Relaxed point defects in InScO6Sr4Se2Cu2 (P21/m)

Each is one defect in a periodic cell, named by the atoms that it adds and removes. Nearby atoms may have rearranged, and its site needn't be the most stable one. Unless it was free, the lattice is the bulk crystal's, which may come from another functional.

O in place of one Cu atom (Cu15In8O49Sc8Se16Sr32, charge -2, atomic moments summing to 0.8 μB), relaxed in r2SCAN:
128
Lattice="-11.6433 0 -0.0062 -5.8217 11.5784 -0.0031 0.0192 0 -15.7308" pbc="T T T"
Se -11.563 1.486 -14.688
Se -5.83 7.236 -14.358
Se -14.476 10.114 -14.366
Se -8.726 10.163 -14.395
Se -5.827 1.456 -14.308
Se -8.68 4.371 -14.279
Se -2.924 4.382 -14.331
Se -11.586 7.183 -14.321
Sr -5.697 10.097 -12.966
Sr -2.927 1.515 -12.888
Sr -14.512 7.265 -12.873
Sr -8.789 1.393 -12.79
Sr -11.667 4.218 -12.793
Sr -5.822 4.358 -12.842
Sr -8.687 7.323 -12.805
Sr -11.538 10.144 -12.801
O -0.881 0.534 -12.511
O -10.177 2.88 -11.385
O -4.361 2.97 -11.362
O -4.35 5.798 -11.384
O -15.913 8.698 -11.383
O -13.046 8.691 -11.361
O -10.099 8.715 -11.355
O -7.298 2.894 -11.325
O -10.156 5.741 -11.34
O -13.12 5.772 -11.292
O -7.209 8.828 -11.272
O -4.19 0.039 -11.19
O -7.302 5.808 -11.219
O -13.013 11.521 -11.209
In -11.603 7.22 -11.053
O -1.509 2.941 -11.019
Sc -8.739 4.31 -10.999
In -5.797 7.272 -10.99
O -15.879 11.543 -11.023
In -5.78 1.455 -10.945
Sc -2.93 4.384 -10.92
Sc -14.472 10.092 -10.912
In -11.726 1.327 -10.757
Sc -8.639 10.177 -10.638
O -7.321 11.501 -9.827
Sr -11.536 4.292 -9.254
Sr -8.767 1.572 -9.238
Sr -3.06 1.681 -9.197
Sr -5.792 4.359 -9.249
Sr -14.567 7.209 -9.222
Sr -8.89 7.169 -9.223
Sr -11.625 9.892 -9.215
Sr -5.541 9.959 -9.214
O -8.799 4.28 -9.003
O -5.677 1.764 -8.871
O -3.154 4.418 -8.938
O -11.558 7.258 -8.933
O -5.566 7.342 -8.902
O -14.504 9.803 -8.943
O -11.148 1.904 -8.784
O -9.182 9.591 -8.816
O -11.899 4.587 -6.904
O -6.018 4.589 -6.903
O -11.891 10.329 -6.897
O -5.88 10.292 -6.875
O -8.526 1.221 -6.827
O -2.699 1.312 -6.831
O -8.559 6.944 -6.847
O -14.383 7.091 -6.802
Sr -11.662 1.339 -6.581
Sr -5.908 1.333 -6.558
Sr -8.598 4.381 -6.586
Sr -11.725 7.128 -6.559
Sr -5.874 7.156 -6.559
Sr -14.437 10.159 -6.56
Sr -8.542 10.226 -6.632
Sr -2.815 4.454 -6.549
Sc -8.701 1.416 -4.862
Sc -2.871 1.442 -4.865
Sc -8.713 7.2 -4.897
In -11.636 4.327 -4.84
In -5.804 4.344 -4.836
Sc -14.525 7.234 -4.829
In -11.62 10.124 -4.831
In -5.788 10.124 -4.776
O -10.142 2.864 -4.657
O -4.314 0.012 -4.56
O -7.267 2.862 -4.579
O -4.317 2.88 -4.628
O -10.151 8.638 -4.632
O -7.286 8.642 -4.62
O -15.961 8.651 -4.551
O -10.133 0.015 -4.474
O -1.449 2.863 -4.47
O -10.154 5.785 -4.527
O -4.323 5.801 -4.519
O -13.094 8.657 -4.504
O -7.27 0.013 -4.385
O -1.452 0.015 -4.416
O -13.107 5.803 -4.403
O -7.285 5.799 -4.391
Sr -5.8 1.451 -2.975
Sr -8.711 4.318 -2.995
Sr -2.899 4.333 -2.959
Sr -11.615 7.23 -2.97
Sr -5.815 7.236 -2.967
Sr -8.71 10.107 -2.997
Sr -11.608 1.426 -2.915
Sr -14.531 10.142 -2.914
Se -8.667 1.474 -1.512
Se -2.931 1.462 -1.536
Se -5.788 4.337 -1.497
Se -11.619 4.358 -1.514
Se -14.514 7.232 -1.504
Se -8.75 7.219 -1.524
Se -11.609 10.121 -1.523
Se -5.812 10.055 -1.549
Cu -4.409 0.077 -0.085
Cu -10.03 2.973 -0.116
Cu -7.291 5.783 -0.092
Cu -4.397 5.871 -0.089
Cu -15.961 8.697 -0.088
Cu -7.293 8.688 -0.092
Cu -7.236 11.496 -0.111
Cu -7.282 0.003 -0.033
Cu -7.297 2.922 -0.039
Cu -4.361 2.877 -0.023
Cu -1.501 2.97 -0.011
Cu -13.087 5.773 -0.04
Cu -10.139 5.753 -0.019
Cu -13.006 8.682 -0.007
Cu -10.183 8.686 -0.009

O in place of one Sc atom (Cu16In8O49Sc7Se16Sr32, charge -1), loosely relaxed in r2SCAN:
128
Lattice="-11.6433 0 -0.0062 -5.8217 11.5784 -0.0031 0.0192 0 -15.7308" pbc="T T T"
Cu -15.982 8.743 -15.729
Se -8.677 4.347 -14.416
Se -11.632 1.434 -14.318
Se -5.798 1.423 -14.295
Se -2.992 4.343 -14.341
Se -11.632 7.254 -14.323
Se -5.796 7.262 -14.282
Se -8.697 10.101 -14.265
Se -14.528 10.169 -14.268
Sr -11.798 4.347 -13.072
Sr -2.927 1.427 -12.808
Sr -8.587 1.541 -12.769
Sr -8.584 7.144 -12.763
Sr -14.571 7.255 -12.807
Sr -11.629 10.075 -12.808
Sr -5.809 10.186 -12.801
Sr -5.971 4.343 -12.643
O -10.191 3.112 -11.614
O -10.184 5.573 -11.6
O -1.463 2.928 -11.414
O -13.103 5.753 -11.403
O -15.978 8.786 -11.379
O -10.156 11.477 -11.379
O -10.114 0.148 -11.275
O -4.305 2.88 -11.251
O -10.115 8.538 -11.281
O -7.232 8.792 -11.268
O -13.05 11.469 -11.268
O -4.301 5.807 -11.24
O -1.485 -0.001 -11.117
O -7.24 2.804 -11.107
O -7.235 5.875 -11.093
O -13.13 8.684 -11.123
In -11.681 1.496 -10.957
In -11.68 7.192 -10.956
In -5.778 1.386 -10.905
Sc -2.917 4.34 -10.918
In -5.779 7.3 -10.894
Sc -8.733 10.081 -10.861
Sc -14.556 10.182 -10.868
O -9.843 4.337 -10.84
Sr -6.22 4.328 -9.296
Sr -3.012 1.411 -9.18
Sr -8.824 1.959 -9.216
Sr -8.83 6.704 -9.219
Sr -14.655 7.289 -9.189
Sr -5.718 10.064 -9.207
Sr -11.544 10.211 -9.212
Sr -11.8 4.344 -9.106
O -2.728 4.31 -8.963
O -11.379 1.81 -8.922
O -11.382 6.879 -8.921
O -14.772 9.958 -8.919
O -8.959 10.307 -8.915
O -5.539 1.22 -8.811
O -5.529 7.495 -8.805
O -8.587 4.331 -8.572
O -11.906 9.845 -6.916
O -6.085 10.444 -6.913
O -8.563 1.409 -6.797
O -2.674 1.59 -6.795
O -11.881 4.349 -6.772
O -5.829 4.351 -6.844
O -14.31 7.068 -6.809
O -8.565 7.23 -6.801
Sr -11.713 1.503 -6.566
Sr -2.85 4.342 -6.568
Sr -11.71 7.172 -6.566
Sr -8.617 10.095 -6.565
Sr -14.437 10.197 -6.57
Sr -5.881 1.566 -6.498
Sr -5.882 7.1 -6.503
Sr -8.652 4.349 -6.306
In -11.64 10.092 -4.856
In -5.817 10.168 -4.856
Sc -8.718 1.435 -4.824
Sc -2.872 1.457 -4.832
Sc -14.515 7.224 -4.848
Sc -8.717 7.245 -4.828
O -4.34 0.005 -4.677
In -11.662 4.343 -4.706
In -5.782 4.342 -4.733
O -15.981 8.677 -4.694
O -10.145 0.016 -4.484
O -7.268 0.009 -4.471
O -4.333 2.849 -4.469
O -10.149 2.877 -4.491
O -10.15 5.806 -4.484
O -4.333 5.833 -4.471
O -10.144 8.665 -4.496
O -7.267 8.672 -4.491
O -1.478 0.025 -4.375
O -7.283 2.872 -4.439
O -7.284 5.809 -4.426
O -13.12 8.654 -4.392
O -1.47 2.865 -4.328
O -13.115 5.819 -4.325
Sr -5.804 7.271 -2.951
Sr -14.548 10.125 -2.961
Sr -8.727 10.132 -2.959
Sr -11.633 1.434 -2.91
Sr -5.806 1.41 -2.944
Sr -8.725 4.342 -2.869
Sr -2.907 4.342 -2.888
Sr -11.634 7.248 -2.91
Se -8.701 1.428 -1.495
Se -2.941 1.407 -1.46
Se -5.803 4.341 -1.516
Se -14.597 7.266 -1.469
Se -8.692 7.262 -1.501
Se -5.809 10.132 -1.461
Se -11.652 4.344 -1.386
Se -11.636 10.113 -1.449
Cu -10.15 0.014 -0.015
Cu -10.137 2.82 -0.013
Cu -1.553 2.845 -0.008
Cu -7.213 2.879 -0.013
Cu -4.437 2.857 -0.022
Cu -13.196 5.84 -0.009
Cu -7.209 5.818 -0.017
Cu -4.446 5.825 -0.01
Cu -10.13 5.874 -0.02
Cu -13.177 8.697 -0.009
Cu -10.119 8.667 -0.004
Cu -7.267 8.692 -0.003
Cu -10.178 11.511 -0.006
Cu -13.1 11.571 -0.007
Cu -7.319 11.551 -0.004

O in place of one Sc atom (Cu16In8O49Sc7Se16Sr32, charge -3), loosely relaxed in r2SCAN:
128
Lattice="-11.6433 0 -0.0062 -5.8217 11.5784 -0.0031 0.0192 0 -15.7308" pbc="T T T"
Cu -4.333 0.001 -15.723
Cu -4.335 2.918 -15.696
Cu -12.998 5.78 -15.736
Cu -7.254 5.798 -15.727
Cu -4.36 5.8 -15.719
Cu -10.214 8.608 -15.727
Cu -15.899 8.689 -15.73
Cu -13.079 8.691 -15.725
Cu -7.34 8.677 -15.727
Se -11.67 1.423 -14.929
Se -8.752 4.348 -14.351
Se -5.813 1.471 -14.315
Se -2.874 4.391 -14.278
Se -11.64 7.23 -14.262
Se -5.816 7.271 -14.325
Se -8.765 10.077 -14.257
Se -14.503 10.194 -14.267
O -11.368 1.703 -13.16
Sr -2.806 1.518 -12.76
Sr -14.53 7.226 -12.768
Sr -11.615 10.163 -12.77
Sr -5.776 10.226 -12.755
Sr -8.773 1.623 -12.568
Sr -11.475 4.295 -12.58
Sr -5.976 4.382 -12.623
Sr -8.697 7.129 -12.59
O -4.275 0.028 -11.381
O -4.306 2.962 -11.41
O -15.941 8.748 -11.414
O -13.107 8.71 -11.354
O -4.313 5.806 -11.294
O -10.156 8.782 -11.277
O -7.282 11.574 -11.274
O -7.24 8.795 -11.227
O -7.206 2.868 -11.134
O -1.503 2.938 -11.099
O -13.134 5.791 -11.138
O -10.216 5.85 -11.142
O -15.946 11.52 -11.111
O -13.022 11.502 -11.114
O -10.192 2.898 -11.004
O -7.189 5.862 -11.041
In -11.639 1.435 -10.866
In -5.734 1.452 -10.914
In -11.649 7.288 -10.889
In -5.749 7.319 -10.879
Sc -2.922 4.363 -10.839
Sc -14.504 10.138 -10.833
Sc -8.708 10.158 -10.85
Sr -8.696 2.037 -9.262
Sr -11.355 4.292 -9.251
Sr -5.825 4.277 -9.255
Sr -8.742 6.626 -9.275
Sr -14.553 7.27 -9.157
Sr -11.523 10.089 -9.196
Sr -5.667 10.146 -9.174
Sr -2.881 1.49 -9.148
O -3.222 4.285 -8.888
O -14.632 9.83 -8.882
O -8.913 10.4 -8.901
O -11.729 1.402 -8.767
O -5.511 1.639 -8.827
O -11.676 7.518 -8.802
O -5.463 7.518 -8.81
O -8.976 4.339 -8.551
O -11.96 4.525 -6.864
O -11.82 10.402 -6.864
O -8.501 1.331 -6.789
O -5.966 4.567 -6.843
O -14.398 7.03 -6.755
O -8.46 7.209 -6.805
O -6.024 10.284 -6.824
O -2.739 1.371 -6.728
Sr -2.851 4.396 -6.571
Sr -8.595 10.174 -6.582
Sr -14.398 10.278 -6.577
Sr -11.732 1.375 -6.487
Sr -5.831 1.399 -6.54
Sr -11.749 7.122 -6.523
Sr -5.843 7.208 -6.545
Sr -8.578 4.405 -6.334
Sc -8.686 7.269 -4.858
Sc -8.686 1.454 -4.829
Sc -2.88 1.458 -4.781
In -11.646 4.356 -4.807
In -5.786 4.374 -4.77
Sc -14.53 7.231 -4.812
In -5.798 10.138 -4.757
In -11.615 10.156 -4.807
O -10.136 2.899 -4.562
O -10.136 5.825 -4.557
O -10.14 8.685 -4.58
O -10.132 0.032 -4.497
O -4.318 0.032 -4.452
O -7.265 2.898 -4.453
O -4.321 2.895 -4.522
O -15.961 8.672 -4.534
O -13.087 8.674 -4.518
O -7.271 0.032 -4.369
O -1.448 0.036 -4.351
O -1.445 2.876 -4.4
O -7.282 5.831 -4.357
O -4.321 5.828 -4.408
O -7.272 8.675 -4.404
O -13.097 5.835 -4.338
Sr -11.606 7.261 -2.96
Sr -14.519 10.125 -2.966
Sr -11.601 1.464 -2.937
Sr -5.792 1.466 -2.929
Sr -8.71 4.373 -2.926
Sr -2.895 4.363 -2.923
Sr -5.802 7.25 -2.907
Sr -8.726 10.129 -2.947
Se -8.655 1.459 -1.593
Se -11.599 4.403 -1.57
Se -2.913 1.457 -1.477
Se -5.798 4.348 -1.464
Se -8.735 7.247 -1.498
Se -14.521 7.251 -1.462
Se -11.624 10.122 -1.467
Se -5.78 10.111 -1.485
Cu -10.033 2.987 -0.203
Cu -1.573 3.123 -0.1
Cu -7.466 11.333 -0.093
Cu -15.783 11.501 -0.112
Cu -7.259 0.041 -0.007
Cu -7.285 2.89 -0.007
Cu -10.227 5.864 -0.005

O in place of one Sc atom (Cu16In8O49Sc7Se16Sr32, charge -5), relaxed in r2SCAN:
128
Lattice="-11.6433 0 -0.0062 -5.8217 11.5784 -0.0031 0.0192 0 -15.7308" pbc="T T T"
Cu -10.184 8.593 -15.732
Se -5.831 1.469 -14.408
Se -5.819 7.193 -14.404
Se -14.514 10.142 -14.414
Se -8.718 10.121 -14.391
Se -11.607 1.496 -14.307
Se -8.762 4.381 -14.316
Se -2.833 4.37 -14.306
Se -11.601 7.202 -14.262
Sr -2.841 1.479 -12.858
Sr -11.622 10.124 -12.868
Sr -5.801 10.1 -12.886
Sr -14.559 7.2 -12.849
Sr -8.709 1.595 -12.713
Sr -5.978 4.373 -12.707
Sr -11.502 4.372 -12.519
Sr -8.767 7.101 -12.522
O -4.293 2.928 -11.529
O -13.159 8.716 -11.546
O -15.937 11.5 -11.477
O -10.099 11.564 -11.505
O -4.361 5.779 -11.397
O -15.972 8.699 -11.45
O -7.272 8.762 -11.357
O -7.271 11.545 -11.426
O -7.182 2.803 -11.283
O -10.209 8.786 -11.286
O -10.202 2.82 -11.164
O -13.188 5.815 -11.162
O -13.029 11.488 -11.158
O -1.479 2.902 -11.118
O -7.244 5.829 -11.078
In -11.621 1.355 -10.972
In -5.703 1.428 -11.04
O -10.32 5.86 -10.959
Sc -14.54 10.125 -10.973
Sc -2.966 4.351 -10.905
In -5.804 7.276 -10.93
Sc -8.707 10.143 -10.928
In -11.733 7.346 -10.812
Sr -8.627 1.795 -9.357
Sr -5.964 4.199 -9.299
Sr -11.506 10.271 -9.253
Sr -14.614 7.331 -9.228
Sr -5.695 10.099 -9.211
Sr -2.875 1.53 -9.115
Sr -11.429 4.096 -9.144
Sr -8.787 6.35 -9.126
O -3.337 4.221 -8.997
O -14.752 9.941 -9.002
O -8.846 10.447 -8.99
O -11.498 1.129 -8.9
O -5.492 1.476 -8.932
O -5.514 7.52 -8.888
O -12.099 7.883 -8.846
O -8.336 4.033 -8.647
O -10.624 5.386 -7.256
O -12.585 3.451 -7.134
O -8.358 1.119 -6.889
O -5.751 4.573 -6.841
O -14.669 7.161 -6.833
O -8.344 7.408 -6.804
O -6.022 10.1 -6.843
O -11.681 10.342 -6.842
O -2.994 1.125 -6.737
Sr -3.083 4.42 -6.662
Sr -8.612 10.091 -6.653
Sr -14.355 10.184 -6.663
Sr -11.792 1.26 -6.572
Sr -5.731 1.344 -6.589
Sr -5.779 7.259 -6.604
Sr -11.608 7.428 -6.619
Sr -8.517 4.408 -6.403
In -11.605 4.361 -5.477
Sc -8.664 1.413 -4.978
O -10.138 2.873 -4.89
Sc -14.52 7.221 -4.896
Sc -8.656 7.255 -4.867
Sc -2.867 1.43 -4.803
In -5.759 4.364 -4.763
In -5.793 10.096 -4.767
O -13.023 5.796 -4.728
In -11.59 10.174 -4.744
O -10.113 0.004 -4.569
O -13.088 8.676 -4.581
O -10.126 8.672 -4.613
O -7.265 2.875 -4.52
O -4.31 2.866 -4.534
O -10.097 5.781 -4.478
O -15.954 8.644 -4.477
O -1.429 0.006 -4.398
O -13.053 2.847 -4.415
O -7.245 5.816 -4.401
O -4.26 5.802 -4.37
O -7.262 0.031 -4.345
O -4.311 0.035 -4.292
O -7.261 8.656 -4.299
Sr -11.581 1.524 -3.051
Sr -11.583 7.136 -3.094
Sr -8.775 4.343 -3.019
Sr -2.75 4.32 -3.036
Sr -14.526 10.128 -2.978
Sr -5.801 1.481 -2.917
Sr -5.769 7.223 -2.905
Sr -8.684 10.135 -2.9
Se -8.736 1.491 -1.535
Se -5.798 4.34 -1.488
Se -11.584 4.35 -1.513
Se -14.456 7.204 -1.543
Se -8.742 7.228 -1.526
Se -11.622 10.071 -1.508
Se -5.752 10.133 -1.464
Se -2.852 1.473 -1.445
Cu -7.266 0.006 -0.09
Cu -4.366 0.031 -0.055
Cu -7.357 5.75 -0.059
Cu -4.273 5.776 -0.052
Cu -15.946 8.594 -0.058
Cu -1.366 0.001 -0.009
Cu -10.162 0.088 -0.013
Cu -10.181 2.898 -0.009
Cu -13.03 2.978 -0.013
Cu -7.349 2.969 -0.021
Cu -4.301 2.971 -0.004
Cu -13.01 5.761 -0.007
Cu -10.21 5.839 -0.026
Cu -13.057 8.613 -0.015
Cu -7.322 8.639 -0.012

O in place of one In atom (Cu16In7O49Sc8Se16Sr32, charge -3), loosely relaxed in r2SCAN:
128
Lattice="-11.6433 0 -0.0062 -5.8217 11.5784 -0.0031 0.0192 0 -15.7308" pbc="T T T"
Cu -4.323 0.01 -15.729
Cu -7.34 0.064 -15.728
Cu -7.398 2.82 -15.726
Cu -4.258 2.887 -15.731
Cu -10.179 2.975 -15.732
Cu -4.354 5.786 -15.731
Se -11.611 1.448 -14.395
Se -5.807 1.469 -14.36
Se -8.714 4.366 -14.316
Se -2.854 4.361 -14.323
Se -11.62 7.203 -14.328
Se -5.797 7.29 -14.308
Se -14.538 10.119 -14.331
Se -8.688 10.114 -14.334
Sr -5.806 4.338 -12.833
Sr -14.519 7.243 -12.798
Sr -8.703 7.243 -12.797
Sr -11.626 10.129 -12.849
Sr -2.669 1.443 -12.676
Sr -8.919 1.461 -12.658
Sr -5.795 10.25 -12.664
Sr -11.608 4.214 -12.647
O -7.256 5.773 -11.383
O -4.327 5.776 -11.436
O -10.159 8.707 -11.42
O -10.149 11.56 -11.423
O -4.339 2.915 -11.34
O -10.118 5.811 -11.27
O -13.081 8.696 -11.33
O -13.095 11.555 -11.344
O -7.262 2.923 -11.243
O -10.074 2.99 -11.17
O -1.518 2.993 -11.212
O -15.947 8.657 -11.203
O -15.906 11.48 -11.244
O -7.333 11.458 -11.247
In -5.793 1.435 -11.076
O -13.127 5.819 -11.139
O -7.324 8.638 -11.069
Sc -2.924 4.338 -10.918
Sc -8.691 4.365 -10.873
In -11.613 7.244 -10.907
In -5.802 7.218 -10.9
Sc -14.515 10.117 -10.901
Sc -8.75 10.133 -10.906
Sr -11.641 3.705 -9.357
Sr -5.794 10.749 -9.375
Sr -8.586 1.369 -9.293
Sr -3.039 1.399 -9.269
Sr -14.673 7.118 -9.25
Sr -5.78 4.314 -9.212
Sr -8.825 7.189 -9.234
Sr -11.602 10.15 -9.217
O -5.729 1.367 -8.966
O -3.155 4.387 -8.936
O -8.565 4.527 -8.892
O -11.348 7.556 -8.859
O -14.395 10.272 -8.923
O -8.998 10.326 -8.937
O -5.556 6.85 -8.85
O -12.335 1.427 -8.609
O -10.859 1.439 -8.478
O -6.056 10.01 -6.954
O -11.925 4.379 -6.95
O -14.332 7.33 -6.854
O -8.375 1.539 -6.792
O -5.933 4.057 -6.84
O -8.509 7.45 -6.847
O -11.795 10.242 -6.836
O -3.067 1.559 -6.748
Sr -5.799 1.421 -6.613
Sr -8.542 4.194 -6.562
Sr -2.89 4.245 -6.593
Sr -11.723 7.148 -6.609
Sr -5.898 7.379 -6.609
Sr -14.386 10.123 -6.576
Sr -8.679 10.103 -6.611
Sr -11.786 1.465 -6.291
In -11.656 4.357 -4.871
Sc -14.536 7.232 -4.893
Sc -8.712 7.252 -4.897
In -5.832 10.116 -4.865
Sc -8.678 1.441 -4.85
Sc -2.981 1.451 -4.782
In -5.811 4.31 -4.779
In -11.639 10.133 -4.767
O -10.184 0.03 -4.628
O -10.179 2.867 -4.597
O -10.158 5.815 -4.641
O -4.333 5.801 -4.6
O -15.984 8.656 -4.578
O -1.485 0.028 -4.511
O -1.477 2.863 -4.459
O -7.293 5.803 -4.534
O -10.155 8.661 -4.518
O -7.318 0.001 -4.376
O -4.36 0.014 -4.404
O -13.116 5.819 -4.444
O -13.12 8.658 -4.443
O -7.288 8.656 -4.407
O -7.318 2.882 -4.331
O -4.349 2.88 -4.323
Sr -8.753 4.358 -2.97
Sr -11.637 7.24 -2.973
Sr -5.816 7.215 -2.982
Sr -14.578 10.111 -2.962
Sr -11.653 1.445 -2.913
Sr -5.847 1.441 -2.867
Sr -2.902 4.355 -2.93
Sr -8.731 10.115 -2.94
Se -5.82 10.105 -1.551
Se -8.807 1.436 -1.519
Se -2.886 1.425 -1.49
Se -11.635 4.35 -1.542
Se -14.582 7.221 -1.514
Se -8.743 7.225 -1.513
Se -5.84 4.341 -1.441
Se -11.671 10.119 -1.449
Cu -13.1 2.91 -0.017
Cu -13.068 5.782 -0.016
Cu -10.188 5.784 -0.015
Cu -7.252 5.837 -0.009
Cu -13.141 8.617 -0.017
Cu -16.009 8.687 -0.02
Cu -10.189 8.686 -0.013
Cu -7.285 8.671 -0.018
Cu -16.049 11.5 -0.017
Cu -7.249 11.52 -0.01

O in place of one In atom (Cu16In7O49Sc8Se16Sr32, charge -5), relaxed in r2SCAN:
128
Lattice="-11.6433 0 -0.0062 -5.8217 11.5784 -0.0031 0.0192 0 -15.7308" pbc="T T T"
Cu -4.296 0.082 -15.722
Cu -13.175 8.682 -15.734
Se -5.865 1.466 -14.362
Se -2.903 4.363 -14.371
Se -11.664 7.197 -14.358
Se -5.854 7.28 -14.358
Se -8.712 10.133 -14.355
Se -11.639 1.483 -14.322
Se -8.771 4.341 -14.299
Se -14.619 10.157 -14.329
Sr -5.837 4.321 -12.85
Sr -11.68 10.151 -12.876
Sr -14.55 7.22 -12.843
Sr -8.731 7.262 -12.847
Sr -2.762 1.469 -12.697
Sr -5.81 10.27 -12.651
Sr -11.618 4.251 -12.563
Sr -8.998 1.511 -12.512
O -7.251 5.809 -11.565
O -4.353 5.763 -11.455
O -13.106 8.691 -11.461
O -10.196 8.731 -11.475
O -7.401 11.465 -11.353
O -13.158 11.553 -11.389
O -10.228 11.57 -11.375
O -4.399 2.914 -11.342
O -1.573 2.988 -11.284
O -10.106 5.895 -11.302
O -15.962 8.658 -11.347
O -7.305 2.974 -11.192
O -13.168 5.838 -11.164
O -10.088 3.087 -11.085
O -7.329 8.674 -11.115
In -5.87 1.451 -11.021
In -5.818 7.227 -10.953
Sc -8.807 10.151 -10.973
O -15.952 11.493 -11.01
Sc -2.949 4.335 -10.917
In -11.644 7.262 -10.927
Sc -14.539 10.085 -10.9
Sc -8.682 4.489 -10.802
Sr -6.035 10.705 -9.361
Sr -14.622 7.21 -9.256
Sr -3.018 1.412 -9.228
Sr -11.738 3.473 -9.217
Sr -5.776 4.398 -9.231
Sr -8.852 7.401 -9.226
Sr -11.65 10.174 -9.197
Sr -8.643 1.341 -9.145
O -3.183 4.279 -8.952
O -8.235 5.033 -8.96
O -14.244 9.891 -8.953
O -8.909 10.209 -8.978
O -5.946 1.293 -8.937
O -5.472 6.95 -8.901
O -11.427 7.648 -8.888
O -0.793 1.23 -8.526
O -9.948 2.773 -7.855
O -12.173 4.739 -6.993
O -5.91 4.036 -6.886
O -5.544 9.985 -6.928
O -3.353 1.384 -6.773
Sr -8.649 4.318 -6.755
O -14.463 7.221 -6.803
O -8.491 7.584 -6.838
O -11.505 10.214 -6.799
O -8.391 0.812 -6.67
Sr -5.854 1.385 -6.596
Sr -2.941 4.31 -6.61
Sr -11.79 7.176 -6.628
Sr -5.836 7.381 -6.638
Sr -14.541 9.966 -6.599
Sr -8.902 10.217 -6.6
Sr -11.311 1.339 -6.54
In -11.662 4.327 -5.021
Sc -2.962 1.428 -4.875
Sc -8.698 7.273 -4.918
Sc -8.641 1.306 -4.801
In -5.829 4.276 -4.835
Sc -14.542 7.176 -4.822
In -5.802 10.097 -4.841
O -10.157 5.804 -4.734
In -11.632 10.128 -4.725
O -10.168 2.834 -4.613
O -1.483 2.852 -4.597
O -4.342 5.749 -4.568
O -7.306 11.562 -4.602
O -7.287 5.797 -4.539
O -13.101 8.624 -4.508
O -4.328 8.603 -4.455
O -7.294 2.803 -4.437
O -13.106 5.785 -4.353
O -7.252 8.642 -4.39
O -10.132 8.653 -4.428
O -15.982 11.547 -4.395
O -4.341 2.858 -4.336
O -10.144 11.571 -4.308
O -13.082 11.536 -4.158
Sr -8.76 4.31 -3.093
Sr -11.653 1.447 -3.03
Sr -2.883 4.298 -2.957
Sr -11.609 7.196 -2.989
Sr -5.818 7.18 -2.974
Sr -14.563 10.057 -2.892
Sr -8.696 10.111 -2.932
Sr -5.786 1.434 -2.849
Se -11.584 4.302 -1.577
Se -8.776 1.442 -1.517
Se -2.829 1.436 -1.477
Se -5.84 4.31 -1.482
Se -14.549 7.17 -1.506
Se -8.727 7.17 -1.522
Se -5.805 10.109 -1.511
Se -11.629 10.082 -1.399
Cu -13.005 5.695 -0.082
Cu -7.294 8.709 -0.073
Cu -10.25 0.044 -0.015
Cu -7.373 0.005 -0.003
Cu -4.319 2.819 -0.003
Cu -10.182 2.895 -0.009
Cu -7.422 2.891 -0.013
Cu -13.051 2.971 -0.012
Cu -7.298 5.715 -0.013
Cu -10.212 5.769 -0.016
Cu -4.455 5.79 -0.008
Cu -15.963 8.603 -0.016
Cu -10.137 8.608 -0.015
Cu -7.201 11.551 -0.006
